Relaxed structures from a DFT study of N on O's site in amorphous In-Zn oxide (In:Zn = 5:1)

They can include metastable forms and reference structures, such as a clean host or a free molecule. Learned potentials proposed many of the starting structures, and made any amorphous part.

A periodic cell (In60NO101Zn12, charge -1), relaxed in r2SCAN:
174
Lattice="13.2377 0 0 0 13.2377 0 0 0 13.2377" pbc="T T T"
O 0.414 9.497 0.09
In 3.159 12.871 0.059
O 12.042 4.253 0.155
O 9.385 1.001 0.302
O 11.288 7.269 0.324
In 5.619 8.233 0.315
In 2.782 4.99 0.393
O 4.977 11.953 0.383
O 12.299 0.854 0.508
O 6.723 1.805 0.716
In 12.998 6.097 0.691
O 3.647 9.059 0.825
In 7.545 13.151 0.807
O 3.563 1.386 1.009
In 13.177 2.668 1.006
In 8.98 7.101 1.058
In 11.639 9.332 1.08
Zn 0.763 11.282 1.054
O 9.118 11.614 1.173
O 4.416 3.906 1.326
O 7.6 4.373 1.32
In 10.764 13.025 1.355
O 1.783 6.47 1.522
O 1.67 3.637 1.781
In 5.767 5.409 1.811
O 6.226 9.508 1.818
O 12.163 11.38 1.802
O 9.492 8.955 2.034
O 2.495 11.724 2.023
In 4.654 10.961 2.205
O 7.17 6.978 2.264
O 6.701 12.026 2.444
In 2.891 8.022 2.484
In 7.247 2.784 2.634
In 3.512 2.504 2.713
In 8.111 10.474 2.743
O 12.16 2.853 2.803
O 12.7 5.785 2.811
O 9.788 6.21 2.804
O 8.063 0.906 3.133
O 4.437 6.672 3.054
O 12.069 9.014 3.079
In 10.947 4.526 3.173
O 11.104 0.195 3.376
In 1.268 4.714 3.507
O 5.427 1.917 3.586
In 5.953 8.285 3.573
O 9.123 3.464 3.652
O 6.372 4.509 3.738
O 4.151 9.402 3.742
O 1.56 8.835 3.82
O 2.123 1.38 3.907
In 8.037 5.76 3.931
In 10.209 8.495 3.956
In 11.878 11.415 3.958
In 2.437 12.526 3.983
In 6.336 0.076 4.074
In 12.97 1.443 4.105
In 13.204 7.553 4.063
O 4.564 12.138 4.082
In 9.687 1.492 4.267
O 3.279 4.053 4.25
O 9.868 10.669 4.259
O 0.271 12.741 4.518
N 7.16 9.828 4.677
O 1.285 6.199 4.885
O 0.56 3.297 5.015
In 4.63 5.632 4.998
O 6.385 6.888 5.11
O 10.925 4.865 5.246
O 9.038 7.232 5.175
Zn 5.554 10.858 5.328
Zn 5.482 2.689 5.388
O 11.422 2.008 5.492
O 11.684 7.958 5.453
In 2.776 9.33 5.491
O 2.242 11.348 5.678
In 2.408 2.671 5.791
O 9.415 0.153 5.903
O 7.303 2.112 5.944
In 8.809 11.31 6.027
O 6.85 12.402 5.987
O 12.179 11.002 6.055
In 7.551 8.348 6.201
In 12.296 3.817 6.337
O 3.584 7.162 6.253
O 4.132 1.68 6.357
O 5.561 4.355 6.461
In 10.542 6.436 6.474
O 4.578 9.931 6.701
In 0.607 12.204 6.723
In 1.692 6.194 6.918
O 1.093 8.492 6.856
O 1.381 1.085 7.126
In 7.826 3.736 7.055
In 12.298 9.247 7.074
O 9.092 9.514 7.094
In 10.699 1.144 7.246
O 2.608 4.308 7.157
O 12.798 5.598 7.27
In 7.685 0.603 7.367
O 8.847 5.471 7.451
Zn 4.81 8.048 7.468
Zn 3.28 0.748 7.791
O 6.656 7.778 7.99
O 12.221 0.024 8.097
O 9.134 2.286 8.123
O 11.836 2.845 8.143
O 11.159 7.651 8.053
In 4.436 3.967 8.225
O 9.013 12.277 8.21
O 1.12 10.957 8.356
Zn 4.519 10.836 8.461
In 0.254 1.782 8.822
In 1.827 8.938 8.786
O 6.748 4.07 8.863
In 7.458 6.085 8.941
O 3.531 12.474 8.922
O 1.327 6.796 9.026
O 3.89 8.91 9.029
In 9.741 8.972 8.99
O 11.504 10.088 9.073
O 3.91 2.172 9.188
In 12.474 6.379 9.17
O 6.834 0.849 9.358
In 11.119 12.104 9.448
Zn 10.445 3.159 9.631
O 4.113 5.49 9.63
O 5.876 11.541 9.752
Zn 4.931 0.394 9.861
O 1.117 3.604 9.892
O 9.027 7.23 10.011
In 7.881 12.165 10.034
Zn 7.23 2.62 10.105
O 1.337 0.668 10.207
In 1.76 11.788 10.211
O 11.389 4.924 10.332
Zn 4.534 7.689 10.42
O 8.541 10.032 10.41
In 2.246 5.612 10.544
O 6.286 6.649 10.59
O 1.201 9.572 10.636
O 11.76 1.914 10.821
O 12.015 7.683 10.757
O 12.716 11.895 10.82
In 2.608 2.3 10.91
O 9.764 12.719 10.889
O 9.011 2.851 11.04
In 7.467 8.296 11.025
In 12.472 9.741 11.214
Zn 5.229 5.151 11.412
In 12.871 3.777 11.465
O 3.005 7.349 11.548
O 4.144 0.899 11.639
In 10.531 6.512 11.58
O 5.577 9.073 11.632
O 3.234 11.02 11.586
Zn 10.024 1.228 11.747
O 6.308 3.508 11.695
In 5.329 11.147 11.742
In 13.131 0.466 11.89
O 3.51 4.003 11.915
O 0.978 5.394 12.244
O 7.342 11.94 12.181
O 0.97 2.323 12.401
In 2.346 9.161 12.379
O 10.883 10.008 12.499
O 8.961 5.762 12.625
In 8.933 10.565 12.567
In 8.168 3.774 12.724
O 1.267 12.397 12.761
In 4.964 2.398 13.018
O 8.032 8.591 12.979
O 5.094 6.249 13.231

A periodic cell (In60NO101Zn12, charge -1), relaxed in HSE06:
174
Lattice="13.2377 0 0 0 13.2377 0 0 0 13.2377" pbc="T T T"
O 12.065 4.228 0.145
O 0.412 9.526 0.077
In 3.159 12.914 0.091
O 9.419 0.929 0.301
O 11.319 7.266 0.299
In 5.524 8.229 0.31
In 2.702 4.864 0.419
O 4.906 11.894 0.368
O 12.326 0.799 0.516
In 12.98 6.062 0.713
O 6.697 1.753 0.754
O 3.576 9.016 0.817
In 7.581 13.142 0.806
O 3.596 1.398 1.042
In 13.147 2.633 1.007
In 8.98 7.121 1.076
In 11.664 9.322 1.074
Zn 0.765 11.296 1.057
O 9.124 11.587 1.193
O 4.401 3.912 1.341
O 7.573 4.337 1.286
In 10.783 12.983 1.363
O 1.773 6.393 1.539
O 1.641 3.571 1.813
In 5.77 5.402 1.794
O 6.181 9.489 1.785
O 12.177 11.354 1.875
O 2.485 11.748 2.039
O 9.473 8.948 2.083
O 7.16 6.978 2.248
In 4.629 10.949 2.206
O 6.688 12.01 2.406
In 2.873 7.969 2.477
In 7.269 2.773 2.627
In 3.547 2.5 2.748
O 9.751 6.118 2.749
In 8.082 10.46 2.733
O 12.165 2.84 2.806
O 12.689 5.73 2.813
O 4.44 6.663 3.04
O 12.061 8.886 3.023
O 8.056 0.888 3.144
In 10.929 4.49 3.197
O 11.095 0.204 3.373
In 1.257 4.687 3.513
In 5.933 8.284 3.545
O 5.453 1.924 3.62
O 9.14 3.403 3.642
O 6.399 4.51 3.716
O 4.129 9.387 3.714
O 1.56 8.744 3.831
O 2.167 1.385 3.937
In 8.02 5.796 3.898
In 6.325 0.059 4.028
In 10.227 8.574 3.988
In 11.864 11.499 4.008
In 2.437 12.544 3.984
In 12.961 1.474 4.135
In 13.18 7.496 4.062
O 4.56 12.132 4.061
O 3.271 4.065 4.25
In 9.675 1.466 4.278
O 9.881 10.7 4.298
O 0.267 12.795 4.549
N 7.147 9.816 4.639
O 1.211 6.138 4.917
O 0.562 3.28 5.038
In 4.642 5.631 4.987
O 6.387 6.893 5.07
O 9.056 7.248 5.129
O 10.941 4.885 5.254
Zn 5.557 10.861 5.317
Zn 5.516 2.692 5.425
O 11.407 2.042 5.493
O 11.689 7.982 5.454
In 2.763 9.326 5.464
O 2.209 11.329 5.631
In 2.419 2.685 5.794
O 9.441 0.163 5.934
O 6.861 12.42 5.938
O 7.324 2.134 6.013
O 12.224 11.004 6.057
In 8.79 11.324 6.052
O 3.565 7.153 6.223
In 7.559 8.345 6.152
In 12.308 3.846 6.345
O 4.133 1.725 6.389
O 5.533 4.378 6.471
In 10.534 6.461 6.458
O 4.552 9.949 6.678
In 0.635 12.207 6.731
In 1.685 6.196 6.924
O 1.093 8.505 6.88
O 1.386 1.075 7.142
In 7.88 3.731 7.109
In 12.305 9.251 7.068
O 9.072 9.506 7.076
In 10.719 1.187 7.245
O 2.58 4.309 7.168
O 12.789 5.614 7.289
In 7.684 0.591 7.375
O 8.843 5.498 7.422
Zn 4.792 8.068 7.425
Zn 3.28 0.779 7.813
O 6.639 7.769 7.908
O 11.154 7.673 8.035
O 12.203 0.043 8.101
O 11.879 2.857 8.14
O 9.178 2.297 8.16
In 4.409 3.97 8.214
O 8.9 12.228 8.173
O 1.158 10.98 8.362
Zn 4.509 10.843 8.463
In 0.275 1.787 8.826
In 1.827 8.944 8.794
O 6.782 4.103 8.867
In 7.446 6.125 8.898
O 3.551 12.495 8.923
O 1.319 6.795 9.036
O 3.884 8.913 9
In 9.728 8.989 8.972
O 11.481 10.115 9.052
O 3.917 2.19 9.206
In 12.464 6.412 9.167
O 6.84 0.857 9.358
In 11.149 12.119 9.455
Zn 10.48 3.162 9.655
O 4.101 5.447 9.654
O 5.872 11.544 9.775
Zn 4.938 0.408 9.877
O 1.127 3.581 9.908
O 9.021 7.239 9.982
In 7.873 12.14 10.034
Zn 7.241 2.631 10.105
O 1.344 0.671 10.213
In 1.779 11.798 10.208
O 11.419 4.953 10.35
Zn 4.559 7.747 10.417
O 8.55 10.016 10.426
O 6.283 6.685 10.543
In 2.256 5.648 10.564
O 1.16 9.562 10.619
O 11.971 7.729 10.727
O 11.771 1.928 10.844
O 12.723 11.907 10.827
O 9.751 12.768 10.803
In 2.618 2.308 10.916
O 9.017 2.878 11.065
In 7.505 8.262 11.076
In 12.457 9.762 11.216
Zn 5.224 5.163 11.401
In 12.894 3.775 11.464
O 3.018 7.391 11.518
O 3.238 10.959 11.515
In 10.541 6.535 11.573
O 4.143 0.916 11.663
Zn 10.014 1.235 11.746
O 6.308 3.515 11.7
O 5.622 9.077 11.654
In 5.322 11.136 11.743
In 13.157 0.468 11.893
O 3.507 3.98 11.948
O 0.985 5.394 12.244
O 7.352 11.926 12.194
O 0.975 2.32 12.419
In 2.317 9.174 12.353
O 10.909 10.076 12.534
O 8.96 5.822 12.611
In 8.938 10.555 12.581
In 8.159 3.875 12.675
O 1.305 12.398 12.75
In 4.984 2.405 13.037
O 8.123 8.605 12.981
O 5.18 6.247 13.203
